Relaxed surfaces of YZr4N4 (I4/m)

Miller indices refer to the conventional cell with roughly a = 7.5 Å, c = 4.6 Å. A slab's termination, or an adsorbate's site, needn't be the most stable one. Unless it was free, the lattice is the bulk crystal's, which may come from another functional.

A (310) slab with Cl added as an adsorbate (ClN32Y8Zr32), relaxed in r2SCAN with the first 36 atoms held:
73
Lattice="9.147 0 0 2.2868 11.741 0 0 0 22.6129" pbc="T T F"
Y 4.574 2.304 6.406
Y 9.147 2.304 6.406
N 4.574 4.781 6.499
N 9.147 4.781 6.499
N 4.574 9.371 6.462
N 9.147 9.371 6.462
N 2.287 11.633 6.539
N 6.86 11.633 6.539
Zr 2.287 4.912 6.593
Zr 6.86 4.912 6.593
N 2.287 7.061 6.561
N 6.86 7.061 6.561
Zr 2.287 9.361 6.566
Zr 6.86 9.361 6.566
Zr 4.574 7.112 6.724
Zr 9.147 7.112 6.724
Zr 4.574 11.513 6.71
Zr 9.147 11.513 6.71
Zr 4.574 4.641 8.738
Zr 9.147 4.641 8.738
N 2.287 4.696 8.739
N 6.86 4.696 8.739
N 4.574 2.335 8.809
N 9.147 2.335 8.809
N 2.287 0.061 8.886
Zr 4.574 0.105 8.89
N 6.86 0.061 8.886
Zr 9.147 0.105 8.89
N 4.574 6.974 8.856
N 9.147 6.974 8.856
Zr 2.287 2.374 8.983
Zr 6.86 2.374 8.983
Zr 2.287 6.941 8.958
Zr 6.86 6.941 8.958
Y 4.574 9.38 8.965
Y 9.147 9.38 8.965
Y 2.282 4.72 11.138
Zr 4.576 7.147 11.15
Zr 9.145 7.154 11.149
Zr 9.147 11.709 11.133
Zr 4.578 2.248 11.225
Zr 9.143 2.245 11.226
N 2.288 2.297 11.21
N 6.859 2.276 11.242
Y 6.864 4.703 11.15
Zr 4.574 11.702 11.153
N 4.573 0.018 11.316
N 9.148 0.015 11.316
N 2.286 7.118 11.253
N 6.862 7.113 11.256
N 4.574 9.376 11.369
N 9.147 9.394 11.379
Zr 2.3 9.451 11.383
Zr 6.848 9.451 11.382
Zr 2.281 2.604 13.348
Zr 6.866 2.57 13.411
Zr 2.279 6.98 13.384
Zr 6.87 6.974 13.385
Zr 9.148 4.728 13.547
N 4.574 7.022 13.529
N 9.146 7.035 13.545
Zr 9.146 9.191 13.517
N 4.567 2.462 13.571
N 9.155 2.454 13.579
Zr 4.573 4.724 13.568
Zr 4.576 9.162 13.563
N 2.273 9.29 13.601
N 6.874 9.284 13.6
N 2.288 4.745 13.655
N 6.861 4.712 13.661
Y 0.112 0.026 13.751
Y 4.46 0.028 13.752
Cl 4.578 10.945 15.559

A (310) slab with Cl added as an adsorbate (ClN32Y8Zr32), relaxed in r2SCAN with the first 36 atoms held:
73
Lattice="9.147 0 0 2.2868 11.741 0 0 0 22.6129" pbc="T T F"
Y 4.574 2.304 6.406
Y 9.147 2.304 6.406
N 4.574 4.781 6.499
N 9.147 4.781 6.499
N 4.574 9.371 6.462
N 9.147 9.371 6.462
N 2.287 11.633 6.539
N 6.86 11.633 6.539
Zr 2.287 4.912 6.593
Zr 6.86 4.912 6.593
N 2.287 7.061 6.561
N 6.86 7.061 6.561
Zr 2.287 9.361 6.566
Zr 6.86 9.361 6.566
Zr 4.574 7.112 6.724
Zr 9.147 7.112 6.724
Zr 4.574 11.513 6.71
Zr 9.147 11.513 6.71
Zr 4.574 4.641 8.738
Zr 9.147 4.641 8.738
N 2.287 4.696 8.739
N 6.86 4.696 8.739
N 4.574 2.335 8.809
N 9.147 2.335 8.809
N 2.287 0.061 8.886
Zr 4.574 0.105 8.89
N 6.86 0.061 8.886
Zr 9.147 0.105 8.89
N 4.574 6.974 8.856
N 9.147 6.974 8.856
Zr 2.287 2.374 8.983
Zr 6.86 2.374 8.983
Zr 2.287 6.941 8.958
Zr 6.86 6.941 8.958
Y 4.574 9.38 8.965
Y 9.147 9.38 8.965
Y 2.295 4.707 11.142
Y 6.852 4.708 11.142
Zr 4.574 7.152 11.15
Zr 4.573 11.712 11.131
Zr 9.147 11.705 11.135
Zr 4.574 2.249 11.22
Zr 9.146 2.236 11.219
N 2.279 2.3 11.229
N 6.868 2.301 11.231
Zr 9.147 7.148 11.151
N 4.572 0.016 11.302
N 9.148 0.02 11.306
N 2.281 7.099 11.267
N 6.867 7.099 11.267
Zr 2.285 9.449 11.374
N 4.574 9.391 11.371
Zr 6.862 9.449 11.375
N 9.146 9.384 11.362
Zr 2.3 2.573 13.393
Zr 6.847 2.574 13.392
Zr 2.293 6.975 13.394
Zr 6.854 6.975 13.395
N 9.148 2.462 13.532
Zr 4.573 4.723 13.549
N 9.147 7.028 13.512
Zr 4.573 9.176 13.518
Zr 9.148 9.174 13.509
N 4.575 2.45 13.584
N 2.298 4.718 13.596
N 6.85 4.718 13.596
N 4.573 7.026 13.551
N 2.288 9.301 13.615
N 6.86 9.297 13.613
Y 4.577 0.037 13.702
Y 9.143 0.043 13.704
Zr 9.147 4.737 13.816
Cl 9.148 4.878 16.266

A (310) slab with S added as an adsorbate (N32SY8Zr32), relaxed in r2SCAN with the first 36 atoms held:
73
Lattice="9.147 0 0 2.2868 11.741 0 0 0 22.6129" pbc="T T F"
Y 4.574 2.304 6.406
Y 9.147 2.304 6.406
N 4.574 4.781 6.499
N 9.147 4.781 6.499
N 4.574 9.371 6.462
N 9.147 9.371 6.462
N 2.287 11.633 6.539
N 6.86 11.633 6.539
Zr 2.287 4.912 6.593
Zr 6.86 4.912 6.593
N 2.287 7.061 6.561
N 6.86 7.061 6.561
Zr 2.287 9.361 6.566
Zr 6.86 9.361 6.566
Zr 4.574 7.112 6.724
Zr 9.147 7.112 6.724
Zr 4.574 11.513 6.71
Zr 9.147 11.513 6.71
Zr 4.574 4.641 8.738
Zr 9.147 4.641 8.738
N 2.287 4.696 8.739
N 6.86 4.696 8.739
N 4.574 2.335 8.809
N 9.147 2.335 8.809
N 2.287 0.061 8.886
Zr 4.574 0.105 8.89
N 6.86 0.061 8.886
Zr 9.147 0.105 8.89
N 4.574 6.974 8.856
N 9.147 6.974 8.856
Zr 2.287 2.374 8.983
Zr 6.86 2.374 8.983
Zr 2.287 6.941 8.958
Zr 6.86 6.941 8.958
Y 4.574 9.38 8.965
Y 9.147 9.38 8.965
Y 2.294 4.701 11.148
Y 6.853 4.715 11.138
Zr 9.149 7.138 11.143
Zr 4.572 11.711 11.114
Zr 9.148 11.711 11.102
Zr 4.583 2.247 11.215
N 6.86 2.295 11.21
Zr 9.137 2.251 11.216
Zr 4.572 7.156 11.154
N 4.572 0.014 11.331
N 9.149 0.015 11.328
N 2.287 2.266 11.258
N 2.287 7.11 11.256
N 6.86 7.115 11.26
Zr 2.279 9.441 11.37
N 4.574 9.419 11.402
Zr 6.868 9.443 11.369
N 9.147 9.374 11.363
Zr 2.291 2.548 13.423
Zr 6.854 2.613 13.385
Zr 2.297 6.968 13.386
Zr 6.851 6.978 13.386
N 9.117 2.472 13.549
Zr 4.565 4.732 13.521
Zr 9.156 4.714 13.54
N 9.148 6.999 13.542
Zr 9.149 9.138 13.512
Zr 4.573 9.188 13.537
N 4.604 2.469 13.554
N 6.861 4.741 13.644
N 4.572 7.034 13.589
N 2.26 9.275 13.589
N 6.89 9.283 13.589
Y 4.787 0.047 13.709
Y 8.933 0.051 13.708
N 2.289 4.697 13.658
S 2.286 0.02 14.463
